Relaxed structures: Pmc21 InGaN2(010) [wurtzite (10-10)] on Ia-3 Ho2O3(100)

6 cells of InGaN2(010) on 1 of Ho2O3(100), with [001] along [001]; the film is strained by +4.8% and −3.7% in the plane and −0.6% along its normal. The learned potential PET-MAD placed the film on the substrate, for up to three pairs of terminations. DFT then relaxed up to 6 Å on each side of the interface, with the rest of the substrate held and the rest of the film rigid, and the same atoms of each slab alone.

The interface (48 Ga, 64 Ho, 48 In, 96 N and 96 O atoms), relaxed in r2SCAN+rVV10:
352
Lattice="10.4998 0 0 0 10.4998 0 0 0 60.48" pbc="T T F"
O 8.845 6.673 7.8
O 3.603 9.084 7.8
Ho 4.662 7.722 8.965
Ho 9.909 8.031 8.966
Ho 8.025 5.358 9.238
Ho 2.775 10.396 9.237
O 6.487 6.925 9.986
O 1.237 8.829 9.981
O 4.114 1.453 10.11
O 9.361 3.801 10.108
O 3.587 6.316 10.171
O 8.838 9.434 10.174
O 1.332 1.176 10.509
O 6.581 4.077 10.511
O 9.347 6.61 10.563
O 4.095 9.141 10.562
Ho 2.735 2.486 11.456
Ho 7.984 2.767 11.457
Ho 5.275 5.522 11.472
Ho 2.553 7.793 11.531
Ho 7.806 7.957 11.534
Ho 0.026 10.231 11.471
Ho 5.154 0.298 11.596
Ho 10.405 4.952 11.594
O 9.376 1.296 12.595
O 4.125 3.955 12.596
O 1.107 6.496 12.631
O 6.358 9.255 12.631
O 6.526 1.61 12.832
O 1.275 3.642 12.834
O 3.657 1.135 12.929
O 8.909 4.117 12.929
O 6.844 6.392 12.913
O 1.592 9.36 12.912
O 3.962 6.815 13.038
O 9.213 8.938 13.041
Ho 7.878 0.021 13.833
Ho 2.629 5.23 13.832
Ho 4.944 2.639 14.171
Ho 10.195 2.611 14.171
Ho 5.569 7.843 14.189
Ho 0.319 7.907 14.188
Ho 2.625 0 14.55
Ho 7.875 5.25 14.55
O 1.265 1.594 15.35
O 6.515 3.656 15.35
O 9.235 6.844 15.35
O 3.985 8.906 15.35
O 8.906 1.14 15.475
O 3.656 4.11 15.475
O 1.594 6.39 15.475
O 6.844 9.36 15.475
O 4.11 1.265 15.803
O 9.36 3.985 15.803
O 6.39 6.515 15.803
O 1.14 9.235 15.803
Ho 0 0.34 16.835
Ho 2.625 2.625 16.835
Ho 7.875 2.625 16.835
Ho 5.25 4.91 16.835
Ho 0 5.59 16.835
Ho 2.625 7.875 16.835
Ho 7.875 7.875 16.835
Ho 5.25 10.159 16.835
O 6.39 1.265 17.866
O 1.14 3.985 17.866
O 4.11 6.515 17.866
O 9.36 9.235 17.866
O 1.594 1.14 18.195
O 6.844 4.11 18.195
O 8.906 6.39 18.195
O 3.656 9.36 18.195
O 9.235 1.594 18.319
O 3.985 3.656 18.319
O 1.265 6.844 18.319
O 6.515 8.906 18.319
Ho 7.875 0 19.119
Ho 2.625 5.25 19.119
Ho 0.34 2.625 19.46
Ho 5.59 2.625 19.46
Ho 4.91 7.875 19.46
Ho 10.159 7.875 19.46
Ho 2.625 0 19.8
Ho 7.875 5.25 19.8
O 3.985 1.594 20.6
O 9.235 3.656 20.6
O 6.515 6.844 20.6
O 1.265 8.906 20.6
O 6.844 1.14 20.725
O 1.594 4.11 20.725
O 3.656 6.39 20.725
O 8.906 9.36 20.725
O 1.14 1.265 21.053
O 6.39 3.985 21.053
O 9.36 6.515 21.053
O 4.11 9.235 21.053
Ho 5.25 0.34 22.084
Ho 2.625 2.625 22.084
Ho 7.875 2.625 22.084
Ho 0 4.91 22.084
Ho 5.25 5.59 22.084
Ho 2.625 7.875 22.084
Ho 7.875 7.875 22.084
Ho 0 10.159 22.084
O 9.36 1.265 23.116
O 4.11 3.985 23.116
O 1.14 6.515 23.116
O 6.39 9.235 23.116
O 3.656 1.14 23.445
O 8.906 4.11 23.445
O 6.844 6.39 23.445
O 1.594 9.36 23.445
O 6.515 1.594 23.569
O 1.265 3.656 23.569
O 3.985 6.844 23.569
O 9.235 8.906 23.569
Ho 7.883 0.041 24.394
Ho 2.633 5.21 24.391
Ho 10.224 2.578 24.719
Ho 4.977 2.671 24.721
Ho 0.28 7.84 24.707
Ho 5.53 7.909 24.707
Ho 2.628 0.013 25.036
Ho 7.876 5.234 25.036
O 1.376 1.613 25.839
O 6.627 3.638 25.845
O 1.556 6.352 25.941
O 6.806 9.394 25.94
O 9.201 6.792 26.019
O 3.951 8.952 26.023
O 8.987 1.132 26.057
O 3.736 4.122 26.054
O 4.2 1.277 26.202
O 9.45 3.974 26.198
O 1.067 9.233 26.25
O 6.311 6.513 26.25
Ho 2.437 7.78 27.245
Ho 7.688 7.964 27.243
Ho 10.445 0.181 27.433
Ho 2.789 2.464 27.386
Ho 8.048 2.798 27.402
Ho 5.191 5.069 27.438
Ho 10.469 5.459 27.434
Ho 5.214 10.284 27.438
O 6.763 1.196 28.228
O 1.513 4.061 28.238
O 3.869 6.579 28.374
O 9.127 9.165 28.352
O 1.472 1.216 28.517
O 6.709 4.034 28.522
O 1.025 6.897 28.629
O 6.281 8.848 28.63
O 9.544 4.261 29.248
O 4.312 0.941 29.264
O 9.339 1.326 29.428
O 4.075 3.898 29.427
Ho 2.383 5.559 29.528
Ho 7.643 10.204 29.501
Ho 5.819 2.584 29.735
Ho 0.58 2.658 29.735
In 3.613 0.765 31.223
In 8.864 4.4 31.225
N 7.083 0.846 31.515
N 1.804 4.311 31.504
N 1.798 7.772 31.545
In 9.289 0.934 31.614
N 1.518 0.959 31.576
In 3.993 4.22 31.619
N 6.775 4.187 31.571
In 9.089 7.805 31.557
In 3.891 7.852 31.556
N 7.001 7.862 31.558
Ga 6.5 6.058 32.323
Ga 1.261 9.568 32.312
N 4.58 2.377 32.427
N 9.829 2.786 32.431
N 9.796 6.014 32.389
Ga 1.236 6.052 32.382
Ga 6.49 9.612 32.376
N 9.834 9.561 32.445
N 4.55 9.655 32.391
Ga 6.538 2.478 32.541
Ga 1.282 2.671 32.545
N 4.577 6.075 32.453
N 1.932 6.071 34.199
N 7.193 6.066 34.163
Ga 9.113 6.057 34.231
N 1.944 9.581 34.158
Ga 3.864 9.595 34.229
N 7.186 9.579 34.195
Ga 3.888 2.511 34.262
N 1.971 2.593 34.304
N 7.217 2.559 34.305
Ga 9.134 2.641 34.262
Ga 3.858 6.078 34.271
Ga 9.112 9.573 34.267
N 4.376 0.799 35.136
N 9.619 0.843 35.096
N 4.367 4.309 35.099
N 9.625 4.353 35.136
N 4.364 7.832 35.106
N 9.613 7.819 35.107
In 1.277 0.801 35.209
In 6.535 0.794 35.243
In 6.524 4.348 35.213
In 1.283 4.356 35.245
In 1.284 7.84 35.192
In 6.534 7.812 35.189
In 3.907 0.824 37.246
In 9.157 0.824 37.246
In 3.907 4.324 37.246
In 9.157 4.324 37.246
In 3.907 7.824 37.246
In 9.157 7.824 37.246
N 1.746 0.828 37.324
N 6.995 0.828 37.324
N 1.746 4.328 37.324
N 6.995 4.328 37.324
N 1.746 7.828 37.324
N 6.995 7.828 37.324
Ga 1.258 2.575 38.195
Ga 6.508 2.575 38.195
Ga 1.258 6.075 38.195
Ga 6.508 6.075 38.195
Ga 1.258 9.575 38.195
Ga 6.508 9.575 38.195
N 4.582 2.573 38.27
N 9.832 2.573 38.27
N 4.582 6.073 38.27
N 9.832 6.073 38.27
N 4.582 9.573 38.27
N 9.832 9.573 38.27
N 1.958 2.575 39.996
N 7.207 2.575 39.996
N 1.958 6.075 39.996
N 7.207 6.075 39.996
N 1.958 9.575 39.996
N 7.207 9.575 39.996
Ga 3.883 2.574 40.072
Ga 9.133 2.574 40.072
Ga 3.883 6.074 40.072
Ga 9.133 6.074 40.072
Ga 3.883 9.574 40.072
Ga 9.133 9.574 40.072
N 4.37 0.828 40.943
N 9.62 0.828 40.943
N 4.37 4.328 40.943
N 9.62 4.328 40.943
N 4.37 7.828 40.943
N 9.62 7.828 40.943
In 1.283 0.826 41.022
In 6.532 0.826 41.022
In 1.283 4.326 41.022
In 6.532 4.326 41.022
In 1.283 7.826 41.022
In 6.532 7.826 41.022
N 1.746 0.828 43.14
In 3.907 0.824 43.061
N 6.995 0.828 43.14
In 9.157 0.824 43.061
N 1.746 4.328 43.14
In 3.907 4.324 43.061
N 6.995 4.328 43.14
In 9.157 4.324 43.061
N 1.746 7.828 43.14
In 3.907 7.824 43.061
N 6.995 7.828 43.14
In 9.157 7.824 43.061
Ga 1.258 2.575 44.01
Ga 6.508 2.575 44.01
Ga 1.258 6.075 44.01
Ga 6.508 6.075 44.01
Ga 1.258 9.575 44.01
Ga 6.508 9.575 44.01
N 4.582 2.573 44.085
N 9.832 2.573 44.085
N 4.582 6.073 44.085
N 9.832 6.073 44.085
N 4.582 9.573 44.085
N 9.832 9.573 44.085
N 1.958 2.575 45.812
N 7.207 2.575 45.812
N 1.958 6.075 45.812
N 7.207 6.075 45.812
N 1.958 9.575 45.812
N 7.207 9.575 45.812
Ga 3.883 2.574 45.888
Ga 9.133 2.574 45.888
Ga 3.883 6.074 45.888
Ga 9.133 6.074 45.888
Ga 3.883 9.574 45.888
Ga 9.133 9.574 45.888
In 1.283 0.826 46.837
N 4.37 0.828 46.758
In 6.532 0.826 46.837
N 9.62 0.828 46.758
In 1.283 4.326 46.837
N 4.37 4.328 46.758
In 6.532 4.326 46.837
N 9.62 4.328 46.758
In 1.283 7.826 46.837
N 4.37 7.828 46.758
In 6.532 7.826 46.837
N 9.62 7.828 46.758
In 3.921 0.824 48.883
In 9.171 0.824 48.883
In 3.921 4.324 48.883
In 9.171 4.324 48.883
In 3.921 7.823 48.883
In 9.171 7.823 48.883
N 1.758 0.825 48.952
N 7.008 0.825 48.952
N 1.758 4.325 48.952
N 7.008 4.325 48.952
N 1.758 7.825 48.952
N 7.008 7.825 48.952
Ga 1.249 2.575 49.765
Ga 6.499 2.575 49.765
Ga 1.249 6.075 49.765
Ga 6.499 6.075 49.765
Ga 1.249 9.575 49.765
Ga 6.499 9.575 49.765
N 4.583 2.574 49.895
N 9.833 2.574 49.895
N 4.583 6.074 49.895
N 9.833 6.074 49.895
N 4.583 9.574 49.895
N 9.833 9.574 49.895
N 1.974 2.572 51.6
N 7.223 2.572 51.6
N 1.974 6.072 51.6
N 7.223 6.072 51.6
N 1.974 9.572 51.6
N 7.223 9.572 51.6
Ga 3.898 2.574 51.762
Ga 9.148 2.574 51.762
Ga 3.898 6.074 51.762
Ga 9.148 6.074 51.762
Ga 3.898 9.574 51.762
Ga 9.148 9.574 51.762
In 1.137 0.823 52.411
In 6.387 0.823 52.411
In 1.137 4.322 52.411
In 6.387 4.322 52.411
In 1.137 7.822 52.411
In 6.387 7.822 52.411
N 4.338 0.824 52.561
N 9.588 0.824 52.561
N 4.338 4.324 52.561
N 9.588 4.324 52.561
N 4.338 7.824 52.561
N 9.588 7.824 52.561

The strained slab of Pmc21 InGaN2(010) [wurtzite (10-10)] alone (48 Ga, 48 In and 96 N atoms), relaxed in r2SCAN+rVV10:
192
Lattice="10.4998 0 0 0 10.4998 0 0 0 34.56" pbc="T T F"
N 1.711 0.828 6.78
N 6.96 0.828 6.78
N 1.711 4.328 6.78
N 6.961 4.328 6.78
N 1.711 7.828 6.78
N 6.961 7.828 6.78
In 3.771 0.828 6.881
In 9.021 0.828 6.881
In 3.771 4.328 6.881
In 9.021 4.328 6.881
In 3.771 7.828 6.881
In 9.021 7.828 6.881
Ga 1.269 2.578 7.559
Ga 6.519 2.578 7.559
Ga 1.269 6.078 7.559
Ga 6.519 6.078 7.559
Ga 1.269 9.578 7.559
Ga 6.519 9.578 7.559
N 4.593 2.578 7.713
N 9.843 2.578 7.713
N 4.593 6.078 7.713
N 9.843 6.078 7.713
N 4.593 9.578 7.713
N 9.843 9.578 7.713
N 1.949 2.578 9.429
N 7.198 2.578 9.429
N 1.948 6.078 9.429
N 7.198 6.078 9.429
N 1.948 9.578 9.429
N 7.198 9.578 9.429
Ga 3.866 2.578 9.541
Ga 9.115 2.578 9.541
Ga 3.865 6.078 9.541
Ga 9.115 6.078 9.541
Ga 3.866 9.578 9.541
Ga 9.115 9.578 9.541
In 1.289 0.829 10.433
N 4.373 0.828 10.367
In 6.539 0.829 10.433
N 9.623 0.828 10.367
In 1.289 4.329 10.433
N 4.373 4.328 10.367
In 6.539 4.329 10.433
N 9.623 4.328 10.367
In 1.289 7.828 10.433
N 4.373 7.828 10.367
In 6.539 7.828 10.433
N 9.623 7.828 10.367
In 3.901 0.828 12.484
In 9.151 0.828 12.484
In 3.901 4.328 12.484
In 9.151 4.328 12.484
In 3.901 7.828 12.484
In 9.151 7.828 12.484
N 1.74 0.832 12.563
N 6.99 0.832 12.563
N 1.74 4.332 12.563
N 6.99 4.332 12.563
N 1.74 7.832 12.563
N 6.99 7.832 12.563
Ga 1.252 2.579 13.433
Ga 6.502 2.579 13.433
Ga 1.252 6.079 13.433
Ga 6.502 6.079 13.433
Ga 1.252 9.579 13.433
Ga 6.502 9.579 13.433
N 4.576 2.577 13.508
N 9.826 2.577 13.508
N 4.576 6.077 13.508
N 9.826 6.077 13.508
N 4.576 9.577 13.508
N 9.826 9.577 13.508
N 1.952 2.579 15.235
N 7.201 2.579 15.235
N 1.952 6.079 15.235
N 7.201 6.079 15.235
N 1.952 9.579 15.235
N 7.201 9.579 15.235
Ga 3.877 2.578 15.311
Ga 9.127 2.578 15.311
Ga 3.877 6.078 15.311
Ga 9.127 6.078 15.311
Ga 3.877 9.578 15.311
Ga 9.127 9.578 15.311
N 4.365 0.832 16.181
N 9.615 0.832 16.181
N 4.365 4.332 16.181
N 9.615 4.332 16.181
N 4.365 7.832 16.181
N 9.615 7.832 16.181
In 1.277 0.83 16.26
In 6.527 0.83 16.26
In 1.277 4.33 16.26
In 6.527 4.33 16.26
In 1.277 7.83 16.26
In 6.527 7.83 16.26
In 3.901 0.828 18.3
In 9.151 0.828 18.3
In 3.901 4.328 18.3
In 9.151 4.328 18.3
In 3.901 7.828 18.3
In 9.151 7.828 18.3
N 1.74 0.832 18.379
N 6.99 0.832 18.379
N 1.74 4.332 18.379
N 6.99 4.332 18.379
N 1.74 7.832 18.379
N 6.99 7.832 18.379
Ga 1.252 2.579 19.249
Ga 6.502 2.579 19.249
Ga 1.252 6.079 19.249
Ga 6.502 6.079 19.249
Ga 1.252 9.579 19.249
Ga 6.502 9.579 19.249
N 4.576 2.577 19.324
N 9.826 2.577 19.324
N 4.576 6.077 19.324
N 9.826 6.077 19.324
N 4.576 9.577 19.324
N 9.826 9.577 19.324
N 1.952 2.579 21.05
Ga 3.877 2.578 21.127
N 7.201 2.579 21.05
Ga 9.127 2.578 21.127
N 1.952 6.079 21.05
Ga 3.877 6.078 21.127
N 7.201 6.079 21.05
Ga 9.127 6.078 21.127
N 1.952 9.579 21.05
Ga 3.877 9.578 21.127
N 7.201 9.579 21.05
Ga 9.127 9.578 21.127
N 4.365 0.832 21.997
N 9.615 0.832 21.997
N 4.365 4.332 21.997
N 9.615 4.332 21.997
N 4.365 7.832 21.997
N 9.615 7.832 21.997
In 1.277 0.83 22.076
In 6.527 0.83 22.076
In 1.277 4.33 22.076
In 6.527 4.33 22.076
In 1.277 7.83 22.076
In 6.527 7.83 22.076
In 3.915 0.828 24.122
In 9.165 0.828 24.122
In 3.915 4.327 24.122
In 9.165 4.327 24.122
In 3.915 7.827 24.122
In 9.165 7.827 24.122
N 1.752 0.829 24.19
N 7.002 0.829 24.19
N 1.752 4.329 24.19
N 7.002 4.329 24.19
N 1.752 7.829 24.19
N 7.002 7.829 24.19
Ga 1.244 2.579 25.004
Ga 6.494 2.579 25.004
Ga 1.244 6.079 25.004
Ga 6.494 6.079 25.004
Ga 1.244 9.579 25.004
Ga 6.494 9.579 25.004
N 4.577 2.578 25.134
N 9.827 2.578 25.134
N 4.577 6.078 25.134
N 9.827 6.078 25.134
N 4.577 9.578 25.134
N 9.827 9.578 25.134
N 1.968 2.576 26.838
N 7.218 2.576 26.838
N 1.968 6.076 26.838
N 7.218 6.076 26.838
N 1.968 9.576 26.838
N 7.218 9.576 26.838
Ga 3.893 2.578 27.001
Ga 9.142 2.578 27.001
Ga 3.893 6.078 27.001
Ga 9.142 6.078 27.001
Ga 3.893 9.578 27.001
Ga 9.142 9.578 27.001
In 1.131 0.827 27.65
In 6.381 0.827 27.65
In 1.131 4.327 27.65
In 6.381 4.327 27.65
In 1.131 7.826 27.65
In 6.381 7.826 27.65
N 4.332 0.828 27.8
N 9.582 0.828 27.8
N 4.332 4.328 27.8
N 9.582 4.328 27.8
N 4.332 7.828 27.8
N 9.582 7.828 27.8

The interface (48 Ga, 64 Ho, 48 In, 96 N and 96 O atoms), relaxed in r2SCAN+rVV10:
352
Lattice="10.4998 0 0 0 10.4998 0 0 0 60.48" pbc="T T F"
O 3.677 9.161 7.74
Ho 4.654 7.754 8.926
Ho 0.557 2.862 8.966
Ho 2.779 10.313 9.254
Ho 7.86 5.265 9.48
O 9.245 3.52 9.719
O 6.533 6.981 9.767
O 1.083 1.261 10.148
O 3.991 1.462 10.077
O 1.288 8.959 10.145
O 1.555 4.096 10.161
O 3.67 6.383 10.18
O 4.166 9.145 10.531
O 6.629 4.068 10.637
O 9.12 6.418 10.668
O 7.635 0.222 10.792
Ho 5.385 0.322 11.427
Ho 7.992 2.403 11.429
Ho 2.751 2.59 11.479
Ho 5.2 5.531 11.533
Ho 2.555 7.813 11.512
Ho 7.696 7.997 11.474
Ho 0.023 10.147 11.467
Ho 0.01 4.958 11.589
O 9.545 1.265 12.634
O 4.124 3.954 12.571
O 1.098 6.508 12.628
O 6.269 9.219 12.699
O 6.831 6.456 12.833
O 9.211 8.884 12.841
O 3.699 1.117 12.9
O 8.922 4.049 12.854
O 1.528 9.398 12.912
O 6.561 1.648 12.975
O 1.302 3.641 12.987
O 3.953 6.789 13.037
Ho 7.875 0.004 13.771
Ho 2.616 5.223 13.862
Ho 4.937 2.592 14.162
Ho 10.196 2.64 14.18
Ho 5.541 7.85 14.194
Ho 0.303 7.9 14.166
Ho 2.625 0 14.533
Ho 7.875 5.25 14.533
O 1.265 1.594 15.333
O 6.515 3.656 15.333
O 9.235 6.844 15.333
O 3.985 8.906 15.333
O 8.906 1.14 15.457
O 3.656 4.11 15.457
O 1.594 6.39 15.457
O 6.844 9.36 15.457
O 4.11 1.265 15.786
O 9.36 3.985 15.786
O 6.39 6.515 15.786
O 1.14 9.235 15.786
Ho 0 0.34 16.817
Ho 2.625 2.625 16.817
Ho 7.875 2.625 16.817
Ho 5.25 4.91 16.817
Ho 0 5.59 16.817
Ho 2.625 7.875 16.817
Ho 7.875 7.875 16.817
Ho 5.25 10.159 16.817
O 6.39 1.265 17.848
O 1.14 3.985 17.848
O 4.11 6.515 17.848
O 9.36 9.235 17.848
O 1.594 1.14 18.177
O 6.844 4.11 18.177
O 8.906 6.39 18.177
O 3.656 9.36 18.177
O 9.235 1.594 18.302
O 3.985 3.656 18.302
O 1.265 6.844 18.302
O 6.515 8.906 18.302
Ho 7.875 0 19.102
Ho 2.625 5.25 19.102
Ho 0.34 2.625 19.442
Ho 5.59 2.625 19.442
Ho 4.91 7.875 19.442
Ho 10.159 7.875 19.442
Ho 2.625 0 19.782
Ho 7.875 5.25 19.782
O 3.985 1.594 20.582
O 9.235 3.656 20.582
O 6.515 6.844 20.582
O 1.265 8.906 20.582
O 6.844 1.14 20.707
O 1.594 4.11 20.707
O 3.656 6.39 20.707
O 8.906 9.36 20.707
O 1.14 1.265 21.036
O 6.39 3.985 21.036
O 9.36 6.515 21.036
O 4.11 9.235 21.036
Ho 5.25 0.34 22.067
Ho 2.625 2.625 22.067
Ho 7.875 2.625 22.067
Ho 0 4.91 22.067
Ho 5.25 5.59 22.067
Ho 2.625 7.875 22.067
Ho 7.875 7.875 22.067
Ho 0 10.159 22.067
O 9.36 1.265 23.098
O 4.11 3.985 23.098
O 1.14 6.515 23.098
O 6.39 9.235 23.098
O 3.656 1.14 23.427
O 8.906 4.11 23.427
O 6.844 6.39 23.427
O 1.594 9.36 23.427
O 6.515 1.594 23.552
O 1.265 3.656 23.552
O 3.985 6.844 23.552
O 9.235 8.906 23.552
Ho 7.903 0.032 24.385
Ho 2.61 5.226 24.361
Ho 5.591 7.872 24.641
Ho 4.913 2.606 24.7
Ho 10.189 2.644 24.697
Ho 0.309 7.911 24.753
Ho 7.92 5.292 25.016
Ho 2.575 0.012 25.06
O 6.547 3.736 25.69
O 9.001 1.204 25.938
O 1.278 1.617 25.917
O 3.637 4.053 25.919
O 3.923 8.851 25.892
O 6.889 9.273 25.895
O 1.545 6.409 26.035
O 9.244 6.875 26.01
O 4.042 1.211 26.238
O 6.382 6.552 26.2
O 9.475 4.085 26.253
O 1.128 9.266 26.393
Ho 5.233 4.98 27.137
Ho 5.337 10.131 27.116
Ho 7.96 2.744 27.273
Ho 2.592 7.756 27.291
Ho 2.683 2.552 27.406
Ho 7.732 7.785 27.444
Ho 0.006 0.545 27.456
Ho 10.439 5.604 27.478
O 6.561 1.218 27.643
O 1.426 4.213 28.106
O 9.285 9.345 28.231
O 3.972 6.41 28.277
O 6.977 4.452 28.363
O 6.324 8.923 28.615
O 4.161 3.591 28.746
O 1.659 1.167 28.921
O 9.095 1.645 28.866
O 1.318 7.013 29.078
Ho 7.621 0.047 29.226
O 8.961 6.752 29.218
Ho 2.716 5.088 29.46
Ho 10.323 8.386 29.782
Ho 5.956 3.521 29.898
O 6.35 1.472 30.26
In 1.367 1.239 31.027
In 8.306 6.284 31.214
N 1.216 9.59 31.439
N 1.442 4.504 31.467
N 8.376 9.921 31.454
In 8.265 1.704 31.603
N 8.224 4.191 31.571
N 4.848 4.712 31.558
In 4.889 6.941 31.552
In 4.921 1.044 31.74
N 4.833 9.427 31.696
In 1.296 6.563 31.801
N 3.079 2.002 32.322
Ga 10.186 3.925 32.297
N 9.932 7.348 32.318
N 10.245 2.009 32.366
Ga 3.149 3.959 32.384
N 6.783 7.271 32.423
Ga 2.966 9.235 32.373
Ga 6.736 9.222 32.362
Ga 10.007 9.375 32.447
N 3.06 7.315 32.541
Ga 6.541 4.08 32.646
N 6.484 2.171 32.755
N 10.099 4.7 34.112
Ga 3.02 1.376 34.215
Ga 10.161 1.375 34.225
N 3.107 4.65 34.211
Ga 10.013 6.628 34.22
N 6.617 9.927 34.213
N 3.034 9.956 34.189
Ga 3.128 6.58 34.325
Ga 6.628 6.666 34.292
N 10.094 9.947 34.252
Ga 6.604 1.353 34.42
N 6.589 4.766 34.394
N 1.34 1.892 35.14
N 1.312 7.079 35.107
N 4.852 7.146 35.137
N 4.78 1.821 35.171
N 8.409 1.861 35.156
In 8.393 4.018 35.228
In 1.325 4.053 35.215
N 8.361 7.138 35.153
In 1.34 9.247 35.24
In 4.813 9.314 35.185
In 4.823 3.978 35.267
In 8.346 9.296 35.255
In 1.341 1.399 37.268
In 4.84 1.399 37.268
In 8.34 1.399 37.268
N 1.345 4.488 37.347
N 4.845 4.488 37.347
N 8.345 4.488 37.347
In 1.341 6.649 37.268
In 4.84 6.649 37.268
In 8.34 6.649 37.268
N 1.345 9.738 37.347
N 4.845 9.738 37.347
N 8.345 9.738 37.347
Ga 3.092 4 38.217
Ga 6.591 4 38.217
Ga 10.091 4 38.217
Ga 3.092 9.25 38.217
Ga 6.591 9.25 38.217
Ga 10.091 9.25 38.217
N 3.09 2.075 38.292
N 6.59 2.075 38.292
N 10.09 2.075 38.292
N 3.09 7.324 38.292
N 6.59 7.324 38.292
N 10.09 7.324 38.292
N 3.092 4.7 40.018
N 6.592 4.7 40.018
N 10.092 4.7 40.018
N 3.092 9.95 40.018
N 6.592 9.95 40.018
N 10.092 9.95 40.018
Ga 3.091 1.376 40.095
Ga 6.591 1.376 40.095
Ga 10.091 1.376 40.095
Ga 3.091 6.625 40.095
Ga 6.591 6.625 40.095
Ga 10.091 6.625 40.095
N 1.345 1.863 40.965
N 4.845 1.863 40.965
N 8.345 1.863 40.965
In 1.343 4.025 41.044
In 4.843 4.025 41.044
In 8.343 4.025 41.044
N 1.345 7.113 40.965
N 4.845 7.113 40.965
N 8.345 7.113 40.965
In 1.343 9.275 41.044
In 4.843 9.275 41.044
In 8.343 9.275 41.044
In 1.341 1.399 43.084
In 4.84 1.399 43.084
In 8.34 1.399 43.084
In 1.341 6.649 43.084
In 4.84 6.649 43.084
In 8.34 6.649 43.084
N 1.345 4.488 43.162
N 4.845 4.488 43.162
N 8.345 4.488 43.162
N 1.345 9.738 43.162
N 4.845 9.738 43.162
N 8.345 9.738 43.162
Ga 3.092 4 44.033
Ga 6.591 4 44.033
Ga 10.091 4 44.033
Ga 3.092 9.25 44.033
Ga 6.591 9.25 44.033
Ga 10.091 9.25 44.033
N 3.09 2.075 44.108
N 6.59 2.075 44.108
N 10.09 2.075 44.108
N 3.09 7.324 44.108
N 6.59 7.324 44.108
N 10.09 7.324 44.108
N 3.092 4.7 45.834
N 6.592 4.7 45.834
N 10.092 4.7 45.834
N 3.092 9.95 45.834
N 6.592 9.95 45.834
N 10.092 9.95 45.834
Ga 3.091 1.376 45.91
Ga 6.591 1.376 45.91
Ga 10.091 1.376 45.91
Ga 3.091 6.625 45.91
Ga 6.591 6.625 45.91
Ga 10.091 6.625 45.91
N 1.345 1.863 46.78
N 4.845 1.863 46.78
N 8.345 1.863 46.78
N 1.345 7.113 46.78
N 4.845 7.113 46.78
N 8.345 7.113 46.78
In 1.343 4.025 46.859
In 4.843 4.025 46.859
In 8.343 4.025 46.859
In 1.343 9.275 46.859
In 4.843 9.275 46.859
In 8.343 9.275 46.859
In 1.34 1.414 48.906
In 4.84 1.414 48.906
In 8.34 1.414 48.906
In 1.34 6.664 48.906
In 4.84 6.664 48.906
In 8.34 6.664 48.906
N 1.342 4.5 48.974
N 4.842 4.5 48.974
N 8.342 4.5 48.974
N 1.342 9.75 48.974
N 4.842 9.75 48.974
N 8.342 9.75 48.974
Ga 3.092 3.992 49.788
Ga 6.592 3.992 49.788
Ga 10.091 3.992 49.788
Ga 3.092 9.242 49.788
Ga 6.592 9.242 49.788
Ga 10.091 9.242 49.788
N 3.091 2.075 49.918
N 6.591 2.075 49.918
N 10.091 2.075 49.918
N 3.091 7.325 49.918
N 6.591 7.325 49.918
N 10.091 7.325 49.918
N 3.089 4.716 51.622
N 6.589 4.716 51.622
N 10.089 4.716 51.622
N 3.089 9.966 51.622
N 6.589 9.966 51.622
N 10.089 9.966 51.622
Ga 3.09 1.391 51.785
Ga 6.59 1.391 51.785
Ga 10.09 1.391 51.785
Ga 3.09 6.641 51.785
Ga 6.59 6.641 51.785
Ga 10.09 6.641 51.785
In 1.339 3.88 52.433
In 4.839 3.88 52.433
In 8.339 3.88 52.433
In 1.339 9.13 52.433
In 4.839 9.13 52.433
In 8.339 9.13 52.433
N 1.341 1.83 52.583
N 4.841 1.83 52.583
N 8.341 1.83 52.583
N 1.341 7.08 52.583
N 4.841 7.08 52.583
N 8.341 7.08 52.583
